Relaxed structures: R-3m LaCuO2(01-12) on Pnnm InS(010)

3 cells of LaCuO2(01-12) on 4 of InS(010), with [2-1-10] along [001]; the film is strained by +3.2% and −1.2% in the plane and −0.7% along its normal. The learned potential PET-MAD placed the film on the substrate, for up to three pairs of terminations. DFT then relaxed up to 6 Å on each side of the interface, with the rest of the substrate held and the rest of the film rigid, and the same atoms of each slab alone.

The interface (18 Cu, 40 In, 18 La, 36 O and 40 S atoms), relaxed in r2SCAN+rVV10:
152
Lattice="3.9544 0 0 0 17.9507 0 0 0 57.6" pbc="T T F"
S 1.962 1.839 6.977
S 1.962 6.327 6.977
S 1.962 10.815 6.977
S 1.962 15.303 6.977
In 3.935 0.785 7.961
In 3.935 5.273 7.961
In 3.935 9.761 7.961
In 3.935 14.248 7.961
In 0.001 3.924 10.388
In 0.001 8.412 10.388
In 0.001 12.9 10.388
In 0.001 17.387 10.388
S 1.977 2.329 10.724
S 1.977 6.816 10.724
S 1.977 11.304 10.724
S 1.977 15.792 10.724
S 0 0.085 12.82
S 0 4.572 12.82
S 0 9.06 12.82
S 0 13.548 12.82
In 1.977 1.684 13.181
In 1.977 6.171 13.181
In 1.977 10.659 13.181
In 1.977 15.147 13.181
In 1.977 2.804 15.731
In 1.977 7.292 15.731
In 1.977 11.779 15.731
In 1.977 16.267 15.731
S 0 4.403 16.092
S 0 8.891 16.092
S 0 13.378 16.092
S 0 17.866 16.092
S 1.977 2.159 18.17
S 1.977 6.647 18.17
S 1.977 11.135 18.17
S 1.977 15.622 18.17
In 0 0.56 18.531
In 0 5.048 18.531
In 0 9.535 18.531
In 0 14.023 18.531
In 0 3.928 21.081
In 0 8.415 21.081
In 0 12.903 21.081
In 0 17.391 21.081
S 1.977 2.328 21.442
S 1.977 6.816 21.442
S 1.977 11.304 21.442
S 1.977 15.791 21.442
S 0 0.085 23.52
S 0 4.572 23.52
S 0 9.06 23.52
S 0 13.548 23.52
In 1.977 1.684 23.881
In 1.977 6.171 23.881
In 1.977 10.659 23.881
In 1.977 15.147 23.881
In 1.977 2.804 26.431
In 1.977 7.292 26.431
In 1.977 11.779 26.431
In 1.977 16.267 26.431
S 0 4.403 26.792
S 0 8.891 26.792
S 0 13.378 26.792
S 0 17.866 26.792
S 1.959 2.175 28.897
S 2 6.673 28.86
S 2.002 11.165 28.853
S 1.965 15.559 28.913
In 0.04 5.068 29.149
In 0.003 9.569 29.181
In 3.939 0.571 29.288
In 3.935 13.953 29.324
In 0.806 8.285 31.479
In 3.554 4.322 31.698
In 3.922 12.519 31.872
In 3.927 17.526 31.948
S 1.903 10.825 32.14
S 2.747 7.019 32.424
S 1.949 16.008 32.437
S 1.611 3.341 32.841
O 3.91 0.532 33.905
O 3.904 12.812 33.99
Cu 3.936 2.223 34.701
Cu 3.914 14.462 34.749
La 1.948 11.524 35.019
La 1.95 17.441 35.017
La 2.041 5.409 35.138
O 0.1 6.644 35.211
Cu 0.039 8.419 35.288
O 3.926 10.226 35.496
O 3.92 3.785 35.64
O 3.929 16.064 35.581
O 1.957 11.386 37.385
O 1.959 17.324 37.378
O 1.998 5.332 37.511
La 0.013 3.987 38.006
La 3.938 10.018 38.011
La 3.939 16.004 38.005
Cu 1.973 1.017 38.076
Cu 1.979 7.032 38.109
Cu 1.961 13.04 38.053
O 1.987 2.674 38.707
O 1.963 8.747 38.657
O 1.964 14.709 38.668
O 3.948 4.198 40.448
O 3.948 10.181 40.448
O 3.948 16.165 40.448
La 1.97 2.893 41.09
Cu 3.945 5.88 41.091
La 1.97 8.876 41.09
Cu 3.945 11.864 41.091
La 1.97 14.86 41.09
Cu 3.945 17.848 41.091
O 3.946 1.583 41.73
O 3.946 7.567 41.73
O 3.946 13.55 41.73
O 1.971 2.999 43.514
O 1.971 8.982 43.514
O 1.971 14.966 43.514
La 3.947 1.694 44.156
Cu 1.968 4.682 44.157
La 3.947 7.678 44.156
Cu 1.968 10.665 44.157
La 3.947 13.661 44.156
Cu 1.968 16.649 44.157
O 1.969 0.385 44.796
O 1.969 6.368 44.796
O 1.969 12.352 44.796
O 3.948 1.776 46.567
O 3.948 7.76 46.567
O 3.948 13.743 46.567
La 1.967 0.482 47.221
Cu 3.946 3.446 47.219
La 1.967 6.466 47.221
Cu 3.946 9.43 47.219
La 1.967 12.45 47.221
Cu 3.946 15.413 47.219
O 3.946 5.127 47.871
O 3.946 11.11 47.871
O 3.946 17.094 47.871
O 1.969 0.583 49.601
O 1.969 6.567 49.601
O 1.969 12.55 49.601
Cu 1.969 2.302 50.103
Cu 1.969 8.286 50.103
Cu 1.969 14.269 50.103
La 3.947 5.139 50.203
La 3.947 11.122 50.203
La 3.947 17.106 50.203
O 1.971 3.992 50.67
O 1.971 9.975 50.67
O 1.971 15.959 50.67

The strained slab of R-3m LaCuO2(01-12) alone (18 Cu, 18 La and 36 O atoms), relaxed in r2SCAN+rVV10:
72
Lattice="3.9544 0 0 0 17.9507 0 0 0 30.24" pbc="T T F"
O 3.954 0.531 7.03
O 3.951 6.514 7.03
O 3.952 12.498 7.031
La 1.973 5.362 7.535
La 1.974 11.347 7.536
La 1.975 17.33 7.536
Cu 3.953 2.212 7.608
Cu 3.953 8.195 7.608
Cu 3.953 14.179 7.608
O 3.952 3.925 8.117
O 3.954 9.909 8.117
O 0 15.893 8.117
O 1.975 5.386 9.862
O 1.975 11.369 9.863
O 1.976 17.353 9.863
Cu 1.976 1.075 10.512
La 3.951 4.032 10.515
Cu 1.975 7.058 10.511
La 3.952 10.014 10.514
Cu 1.976 13.041 10.512
La 3.952 15.998 10.515
O 1.975 2.738 11.167
O 1.975 8.72 11.167
O 1.976 14.704 11.167
O 3.953 4.153 12.95
O 3.953 10.136 12.95
O 3.953 16.12 12.95
La 1.975 2.848 13.592
Cu 3.95 5.835 13.592
La 1.975 8.831 13.592
Cu 3.95 11.819 13.592
La 1.975 14.815 13.592
Cu 3.95 17.803 13.592
O 3.951 1.538 14.231
O 3.951 7.522 14.231
O 3.951 13.505 14.231
O 1.976 2.954 16.016
O 1.976 8.938 16.016
O 1.976 14.921 16.016
La 3.952 1.649 16.658
Cu 1.973 4.637 16.659
La 3.952 7.633 16.658
Cu 1.973 10.62 16.659
La 3.952 13.616 16.658
Cu 1.973 16.604 16.659
O 1.974 0.34 17.297
O 1.974 6.323 17.297
O 1.974 12.307 17.297
O 3.953 1.731 19.069
O 3.953 7.715 19.069
O 3.953 13.698 19.069
La 1.972 0.438 19.722
Cu 3.95 3.401 19.72
La 1.972 6.421 19.722
Cu 3.95 9.385 19.72
La 1.972 12.405 19.722
Cu 3.95 15.369 19.72
O 3.951 5.082 20.373
O 3.951 11.065 20.373
O 3.951 17.049 20.373
O 1.974 0.538 22.102
O 1.974 6.522 22.102
O 1.974 12.505 22.102
Cu 1.973 2.257 22.605
Cu 1.973 8.241 22.605
Cu 1.973 14.225 22.605
La 3.951 5.094 22.704
La 3.951 11.077 22.704
La 3.951 17.061 22.704
O 1.975 3.947 23.172
O 1.975 9.93 23.172
O 1.975 15.914 23.172
